Relaxed point defects in Zr7N8 (P-1)

Each is one defect in a periodic cell, named by the atoms that it adds and removes. Nearby atoms may have rearranged, and its site needn't be the most stable one. Unless it was free, the lattice is the bulk crystal's, which may come from another functional.

One interstitial H atom (HN8Zr7), relaxed in r2SCAN with the lattice free:
16
Lattice="5.6171 0.0009 -0.017 -0.9495 5.5429 0.0221 3.7039 -0.3012 6.1345" pbc="T T T"
N 0.921 2.081 0.383
Zr 1.953 4.036 0.793
N 3.742 0.645 1.133
Zr 4.725 2.788 1.567
N 5.68 4.736 1.84
H 4.179 0.332 2.015
Zr 1.747 1.224 2.333
N 2.755 3.251 2.657
N 5.625 1.993 3.45
Zr 6.533 4.08 3.83
N 2.724 0.551 4.251
Zr 3.697 2.555 4.539
N 4.719 4.589 5.061
Zr 6.436 1.154 5.289
N 7.469 3.181 5.721
Zr 2.851 5.236 6.064

One interstitial Zn atom (N40ZnZr35), relaxed in r2SCAN with the lattice free:
76
Lattice="4.6462 -5.8378 6.1716 7.4552 0.3189 -6.165 8.3344 5.1944 6.1766" pbc="T T T"
N 8.461 -0.531 -4.299
Zr 9.233 1.515 -3.868
Zr 9.274 -1.183 -2.318
N 4.578 0.841 -1.885
N 10.225 0.823 -1.933
Zr 11.126 2.892 -1.589
N 7.492 -0.671 -1.078
Zr 8.286 1.429 -0.848
N 10.229 -2.067 -0.406
Zr 5.602 0 -0.066
Zr 11.137 -0.004 0.039
N 7.435 -3.463 0.393
N 13.01 -3.458 0.384
N 6.509 2.062 0.379
N 12.072 2.063 0.386
Zr 2.866 -1.446 0.779
Zr 8.452 -1.433 0.822
Zr 14.04 -1.418 0.804
Zr 13.105 4.096 0.822
N 14.813 0.66 1.048
N 10.182 -4.853 1.054
N 3.706 0.631 1.131
N 9.247 0.667 1.052
Zr 5.613 -2.897 1.562
Zr 11.166 -2.852 1.577
Zr 10.247 2.678 1.581
Zr 15.81 2.663 1.587
N 6.514 -0.827 1.906
N 12.16 -0.846 1.858
Zr 8.354 -4.352 2.32
Zr 7.464 1.178 2.292
Zr 12.976 1.181 2.314
N 9.264 -2.303 2.682
N 14.841 -2.294 2.664
N 3.721 -2.22 2.703
N 8.316 3.215 2.686
N 13.899 3.211 2.685
Zn 4.642 -0.162 3.069
N 5.562 1.897 3.436
N 6.543 -3.548 3.481
N 12.121 -3.539 3.462
N 11.174 1.979 3.465
N 16.757 1.975 3.464
Zr 7.505 -1.519 3.841
Zr 13.031 -1.49 3.825
Zr 12.097 4.009 3.836
N 8.277 0.526 4.272
N 13.849 0.52 4.281
Zr 4.622 -3.043 4.586
Zr 10.219 -2.99 4.568
Zr 9.263 2.528 4.563
Zr 14.826 2.512 4.569
N 5.577 -0.955 5.007
N 11.203 -0.99 5.091
N 16.779 -0.998 5.089
N 10.26 4.53 5.101
Zr 7.345 -4.425 5.341
Zr 11.968 1.094 5.328
Zr 17.533 1.09 5.345
Zr 6.418 1.123 5.36
N 8.374 -2.384 5.761
N 13.95 -2.379 5.752
N 7.423 3.129 5.755
N 13.001 3.127 5.764
Zr 9.29 -0.317 6.159
Zr 14.86 -0.324 6.161
N 10.195 1.742 6.56
Zr 12.186 -1.738 6.977
N 12.941 0.35 7.233
Zr 9.307 -3.119 7.724
N 10.297 -1.155 8.039
N 15.87 -1.168 8.04
Zr 11.108 0.857 8.486
Zr 11.156 -1.824 10.001
N 11.967 0.188 10.447
Zr 12.974 -0.65 12.327

One interstitial Ni atom (N40NiZr35), relaxed in r2SCAN with the lattice free:
76
Lattice="4.6393 -5.8464 6.1888 7.4617 0.3256 -6.1895 8.3258 5.1857 6.1759" pbc="T T T"
N 8.481 -0.51 -4.321
Zr 9.282 1.512 -3.863
Zr 9.347 -1.185 -2.346
N 4.572 0.843 -1.891
N 10.141 0.842 -1.9
Zr 11.135 2.804 -1.596
N 7.491 -0.681 -1.082
Zr 8.257 1.4 -0.835
N 10.237 -2.074 -0.418
Zr 5.575 0.001 -0.012
Zr 11.151 -0.015 -0.012
N 7.427 -3.468 0.402
N 13.017 -3.463 0.388
N 12.067 2.046 0.377
N 6.489 2.05 0.388
Zr 2.895 -1.41 0.816
Zr 8.467 -1.429 0.821
Zr 14.041 -1.423 0.799
Zr 13.09 4.096 0.789
N 14.831 0.665 1.038
N 10.18 -4.857 1.05
N 3.657 0.666 1.057
N 9.237 0.655 1.052
Zr 11.169 -2.856 1.573
Zr 5.599 -2.832 1.595
Zr 10.221 2.644 1.583
Zr 15.808 2.678 1.562
N 6.586 -0.85 1.872
N 12.172 -0.858 1.877
Zr 8.354 -4.341 2.332
Zr 7.401 1.163 2.32
Zr 12.955 1.181 2.288
N 3.686 -2.304 2.691
N 9.264 -2.307 2.69
N 14.866 -2.272 2.687
N 8.317 3.199 2.685
N 13.894 3.206 2.666
N 16.754 1.98 3.43
N 6.537 -3.538 3.477
N 12.114 -3.544 3.473
N 5.587 1.977 3.473
N 11.172 1.973 3.468
Zr 7.458 -1.513 3.842
Zr 12.997 -1.525 3.844
Ni 15.45 -0.417 3.817
Zr 12.088 4.009 3.83
N 8.269 0.513 4.287
N 13.823 0.531 4.262
Zr 4.622 -2.999 4.582
Zr 10.19 -3.014 4.573
Zr 9.263 2.513 4.575
Zr 14.841 2.54 4.566
N 5.614 -0.999 5.111
N 11.19 -0.998 5.105
N 16.799 -1.015 5.078
N 10.247 4.522 5.099
Zr 7.329 -4.428 5.35
Zr 6.391 1.082 5.343
Zr 11.985 1.08 5.331
Zr 17.531 1.09 5.336
N 8.362 -2.389 5.775
N 13.921 -2.412 5.799
N 7.424 3.129 5.762
N 12.999 3.123 5.768
Zr 9.276 -0.33 6.157
Zr 14.821 -0.34 6.273
N 10.2 1.726 6.555
Zr 12.141 -1.776 7
N 12.923 0.33 7.243
Zr 9.301 -3.191 7.765
N 10.281 -1.174 8.043
N 15.857 -1.188 8.057
Zr 11.102 0.846 8.491
Zr 11.184 -1.849 10.016
N 11.949 0.19 10.474
Zr 12.967 -0.657 12.353
